Relaxed structures: P2/c ZnWO4(010) on I41/a SrWO4(101)

3 cells of ZnWO4(010) on 2 of SrWO4(101), with [10-1] along [11-1]; the film is strained by +3.7% and −1.1% in the plane and −0.8% along its normal. The learned potential PET-MAD placed the film on the substrate, for up to three pairs of terminations. DFT then relaxed up to 6 Å on each side of the interface, with the rest of the substrate held and the rest of the film rigid, and the same atoms of each slab alone.

The interface (160 O, 16 Sr, 40 W and 24 Zn atoms), relaxed in r2SCAN+rVV10:
240
Lattice="-2.7031 6.5091 0 -8.1093 -6.5091 0 0 0 56" pbc="T T F"
O -6.47 -0.521 7.207
O -1.064 -0.521 7.207
Sr -8.046 1.385 7.495
Sr -2.64 1.385 7.495
O -4.751 -2.787 7.613
O -2.048 3.723 7.613
O -7.398 -3.788 8.13
O -4.695 2.721 8.13
W -5.406 -1.329 8.372
W -2.703 5.18 8.372
O -9.43 -0.219 8.691
O -4.024 -0.219 8.691
O -6.671 1.232 9.484
O -1.265 1.232 9.484
W -8.098 -4.045 9.729
W -5.394 2.464 9.729
O -6.233 -1.708 9.928
O -3.53 4.801 9.928
O -8.893 -2.622 10.461
O -3.487 -2.622 10.461
O -6.792 -4.62 10.808
O -4.089 1.89 10.808
Sr -8.111 -0.263 10.931
Sr -2.704 -0.263 10.931
Sr -5.406 -2.919 12.161
Sr -2.703 3.59 12.161
O -6.679 1.473 12.273
O -1.272 1.473 12.273
O -10.035 -0.531 12.644
O -4.629 -0.531 12.644
O -7.332 -1.426 13.052
O -1.926 -1.426 13.052
W -8.109 -5.613 13.391
W -5.406 0.896 13.391
O -6.837 -4.391 13.687
O -4.134 2.118 13.687
O -9.382 -3.019 14.324
O -3.975 -3.019 14.324
W -8.109 -1.797 14.62
W -2.703 -1.797 14.62
O -6.183 0.526 14.959
O -0.777 0.526 14.959
O -8.886 -0.369 15.367
O -3.48 -0.369 15.367
O -6.837 -2.373 15.738
O -4.134 4.136 15.738
Sr -8.109 2.019 15.85
Sr -2.703 2.019 15.85
Sr -5.406 -0.674 17.079
Sr -2.703 5.835 17.079
O -9.382 -2.791 17.191
O -3.975 -2.791 17.191
O -7.332 -4.795 17.562
O -4.629 1.714 17.562
O -7.332 0.819 17.97
O -1.926 0.819 17.97
W -8.109 -3.368 18.309
W -5.406 3.142 18.309
O -6.837 -2.146 18.605
O -4.134 4.364 18.605
O -9.382 -0.774 19.242
O -3.975 -0.774 19.242
W -8.109 0.448 19.538
W -2.703 0.448 19.538
O -8.886 -3.738 19.877
O -6.183 2.771 19.877
O -6.183 -4.633 20.285
O -3.48 1.876 20.285
O -6.856 -0.142 20.656
O -1.435 -0.124 20.655
Sr -5.413 -2.251 20.793
Sr -2.686 4.252 20.802
Sr -5.434 1.578 21.933
Sr -8.092 -4.917 22.015
O -4.018 -0.55 22.133
O -9.468 -0.564 22.226
O -4.627 3.976 22.411
O -7.358 -2.528 22.469
O -4.599 -3.511 22.942
O -1.838 2.962 23.065
W -2.705 -1.129 23.203
W -8.132 -1.129 23.279
O -6.921 0.177 23.494
O -1.499 0.164 23.508
O -4.203 1.618 24.099
O -6.687 -4.947 24.347
W -5.341 -3.783 24.544
W -2.823 2.653 24.529
O -3.467 -1.466 24.76
O -8.828 -1.429 24.876
O -6.112 -2.303 25.058
O -3.477 4.184 25.06
Sr -5.435 -0.008 25.431
Sr -0.05 -0.027 25.512
O -6.849 2.165 25.81
O -2.021 1.8 25.919
O -8.233 -5.106 27.632
O -6.618 -0.634 27.636
O -4.198 0.686 27.577
O -4.753 3.68 27.586
O -2.27 5.105 27.611
O -5.898 -3.55 27.69
Zn -6.605 2.973 27.68
Zn -2.232 1.262 27.884
Zn -8.498 -1.052 28.201
W -7.105 -4.292 28.735
W -3.555 4.388 28.67
W -5.338 -0.041 28.766
O -1.82 -0.496 29.033
O -8.123 -2.711 29.125
O -4.363 -1.585 29.12
O -2.564 2.788 29.101
O -8.82 0.62 29.166
O -6.291 1.639 29.154
O -4.055 0.565 30.336
O -4.738 3.907 30.326
O -2.24 4.9 30.33
O -8.386 -4.792 30.367
O -5.863 -3.78 30.403
O -6.58 -0.473 30.382
W -3.048 -1.022 30.718
W -9.382 -3.203 30.758
W -7.546 1.177 30.769
Zn -10.693 0.051 31.518
Zn -4.405 2.232 31.504
Zn -6.209 -2.107 31.565
O -4.198 -1.805 31.842
O -1.884 -0.238 31.825
O -8.217 -2.424 31.866
O -8.702 0.357 31.873
O -6.372 1.941 31.883
O -2.441 2.523 31.864
O -8.269 -5.047 33.238
O -5.938 -3.504 33.242
O -6.467 -0.707 33.238
O -4.136 0.836 33.242
O -4.665 3.632 33.238
O -2.334 5.175 33.242
Zn -8.454 -1.023 33.575
Zn -2.147 1.147 33.575
Zn -6.652 3.317 33.575
W -7.106 -4.275 34.363
W -5.304 0.065 34.363
W -3.502 4.404 34.363
O -8.093 -2.675 34.764
O -4.314 -1.536 34.764
O -1.786 -0.505 34.764
O -8.819 0.633 34.764
O -6.291 1.664 34.764
O -2.512 2.803 34.764
O -8.37 -4.79 35.981
O -5.841 -3.76 35.981
O -6.567 -0.451 35.981
O -4.039 0.579 35.981
O -4.765 3.889 35.981
O -2.237 4.919 35.981
W -9.359 -3.191 36.382
W -3.052 -1.021 36.382
W -7.557 1.148 36.382
Zn -6.203 -2.108 37.171
Zn -10.708 0.062 37.171
Zn -4.401 2.231 37.171
O -8.192 -2.416 37.502
O -4.215 -1.794 37.505
O -1.885 -0.247 37.502
O -8.721 0.376 37.505
O -6.39 1.923 37.502
O -2.413 2.545 37.505
O -8.269 -5.047 38.883
O -5.938 -3.504 38.887
O -6.467 -0.707 38.883
O -4.136 0.836 38.887
O -4.665 3.632 38.883
O -2.334 5.175 38.887
Zn -8.454 -1.023 39.219
Zn -2.147 1.147 39.219
Zn -6.652 3.317 39.219
W -7.106 -4.275 40.008
W -5.304 0.065 40.008
W -3.502 4.404 40.008
O -8.093 -2.675 40.409
O -4.314 -1.536 40.409
O -1.786 -0.505 40.409
O -8.819 0.633 40.409
O -6.291 1.664 40.409
O -2.512 2.803 40.409
O -8.37 -4.79 41.626
O -5.841 -3.76 41.626
O -6.567 -0.451 41.626
O -4.039 0.579 41.626
O -4.765 3.889 41.626
O -2.237 4.919 41.626
W -9.359 -3.191 42.026
W -3.052 -1.021 42.026
W -7.557 1.148 42.026
Zn -6.203 -2.108 42.815
Zn -10.708 0.062 42.815
Zn -4.401 2.231 42.815
O -8.192 -2.416 43.147
O -4.215 -1.794 43.15
O -1.885 -0.247 43.147
O -8.721 0.376 43.15
O -6.39 1.923 43.147
O -2.413 2.545 43.15
O -8.272 -5.067 44.518
O -5.938 -3.491 44.519
O -6.47 -0.728 44.518
O -4.136 0.849 44.519
O -4.668 3.611 44.518
O -2.333 5.188 44.519
Zn -8.455 -1.023 44.883
Zn -2.148 1.147 44.883
Zn -6.653 3.317 44.883
W -7.107 -4.274 45.618
W -5.305 0.065 45.618
W -3.503 4.405 45.618
O -8.085 -2.693 46.044
O -4.327 -1.527 46.049
O -1.778 -0.523 46.044
O -8.832 0.642 46.049
O -6.283 1.647 46.044
O -2.525 2.812 46.049
O -8.414 -4.795 47.252
O -5.813 -3.768 47.252
O -6.612 -0.456 47.252
O -4.011 0.572 47.252
O -4.81 3.884 47.252
O -2.209 4.911 47.252
W -9.372 -3.203 47.734
W -3.064 -1.033 47.734
W -7.569 1.136 47.734
Zn -6.218 -2.114 48.195
Zn -10.723 0.056 48.195
Zn -4.416 2.226 48.195
O -8.094 -2.531 48.773
O -4.34 -1.694 48.781
O -1.787 -0.361 48.773
O -8.845 0.476 48.781
O -6.292 1.809 48.773
O -2.538 2.646 48.781

The strained slab of P2/c ZnWO4(010) alone (96 O, 24 W and 24 Zn atoms), relaxed in r2SCAN+rVV10:
144
Lattice="-2.7031 6.5091 0 -8.1093 -6.5091 0 0 0 34.56" pbc="T T F"
O -8.356 -4.929 6.688
O -5.816 -3.602 6.689
O -6.554 -0.59 6.688
O -4.014 0.737 6.689
O -4.752 3.75 6.688
O -2.212 5.077 6.689
Zn -8.438 -1.011 7.278
Zn -2.13 1.158 7.278
Zn -6.636 3.328 7.278
W -7.086 -4.266 7.74
W -5.284 0.073 7.74
W -3.482 4.413 7.74
O -8.037 -2.667 8.222
O -4.333 -1.525 8.222
O -1.73 -0.498 8.222
O -8.838 0.645 8.222
O -6.235 1.672 8.222
O -2.531 2.815 8.222
O -8.361 -4.769 9.423
O -5.809 -3.762 9.424
O -6.559 -0.43 9.423
O -4.007 0.577 9.424
O -4.757 3.91 9.423
O -2.205 4.917 9.424
W -9.338 -3.18 9.851
W -3.03 -1.011 9.851
W -7.536 1.159 9.851
Zn -6.184 -2.096 10.595
Zn -10.689 0.074 10.595
Zn -4.381 2.244 10.595
O -8.17 -2.398 10.956
O -4.198 -1.794 10.955
O -1.863 -0.229 10.956
O -8.703 0.376 10.955
O -6.368 1.941 10.956
O -2.396 2.546 10.955
O -8.25 -5.037 12.323
O -5.919 -3.493 12.327
O -6.448 -0.697 12.323
O -4.117 0.846 12.327
O -4.646 3.642 12.323
O -2.315 5.185 12.327
Zn -8.435 -1.012 12.659
Zn -2.128 1.157 12.659
Zn -6.633 3.327 12.659
W -7.087 -4.264 13.448
W -5.285 0.075 13.448
W -3.483 4.414 13.448
O -8.074 -2.665 13.849
O -4.295 -1.526 13.848
O -1.767 -0.495 13.849
O -8.8 0.644 13.848
O -6.272 1.675 13.849
O -2.493 2.813 13.848
O -8.351 -4.78 15.066
O -5.822 -3.75 15.065
O -6.548 -0.44 15.066
O -4.02 0.59 15.065
O -4.746 3.899 15.066
O -2.218 4.929 15.065
W -9.34 -3.181 15.466
W -3.033 -1.011 15.466
W -7.538 1.159 15.466
Zn -6.184 -2.098 16.255
Zn -10.689 0.072 16.255
Zn -4.382 2.242 16.255
O -8.173 -2.406 16.587
O -4.196 -1.784 16.59
O -1.866 -0.236 16.587
O -8.702 0.386 16.59
O -6.371 1.933 16.587
O -2.394 2.556 16.59
O -8.25 -5.037 17.968
O -5.919 -3.493 17.972
O -6.448 -0.697 17.968
O -4.117 0.846 17.972
O -4.646 3.642 17.968
O -2.315 5.185 17.972
Zn -8.435 -1.012 18.304
Zn -2.128 1.157 18.304
Zn -6.633 3.327 18.304
W -7.087 -4.264 19.093
W -5.285 0.075 19.093
W -3.483 4.414 19.093
O -8.074 -2.665 19.493
O -4.295 -1.526 19.493
O -1.767 -0.495 19.493
O -8.8 0.644 19.493
O -6.272 1.675 19.493
O -2.493 2.813 19.493
O -8.351 -4.78 20.71
O -5.822 -3.75 20.71
O -6.548 -0.44 20.71
O -4.02 0.59 20.71
O -4.746 3.899 20.71
O -2.218 4.929 20.71
W -9.34 -3.181 21.111
W -3.033 -1.011 21.111
W -7.538 1.159 21.111
Zn -6.184 -2.098 21.9
Zn -10.689 0.072 21.9
Zn -4.382 2.242 21.9
O -8.173 -2.406 22.231
O -4.196 -1.784 22.235
O -1.866 -0.236 22.231
O -8.702 0.386 22.235
O -6.371 1.933 22.231
O -2.394 2.556 22.235
O -8.253 -5.057 23.603
O -5.918 -3.48 23.604
O -6.451 -0.718 23.603
O -4.117 0.859 23.604
O -4.649 3.622 23.603
O -2.314 5.199 23.604
Zn -8.436 -1.013 23.968
Zn -2.129 1.157 23.968
Zn -6.634 3.327 23.968
W -7.088 -4.264 24.703
W -5.286 0.076 24.703
W -3.484 4.415 24.703
O -8.066 -2.683 25.129
O -4.308 -1.517 25.133
O -1.759 -0.513 25.129
O -8.813 0.653 25.133
O -6.264 1.657 25.129
O -2.506 2.822 25.133
O -8.395 -4.785 26.336
O -5.794 -3.758 26.336
O -6.593 -0.445 26.336
O -3.992 0.582 26.336
O -4.791 3.894 26.336
O -2.19 4.921 26.336
W -9.353 -3.193 26.818
W -3.045 -1.023 26.818
W -7.551 1.147 26.818
Zn -6.199 -2.103 27.279
Zn -10.704 0.066 27.279
Zn -4.397 2.236 27.279
O -8.075 -2.521 27.858
O -4.321 -1.683 27.866
O -1.768 -0.351 27.858
O -8.826 0.486 27.866
O -6.273 1.819 27.858
O -2.518 2.656 27.866
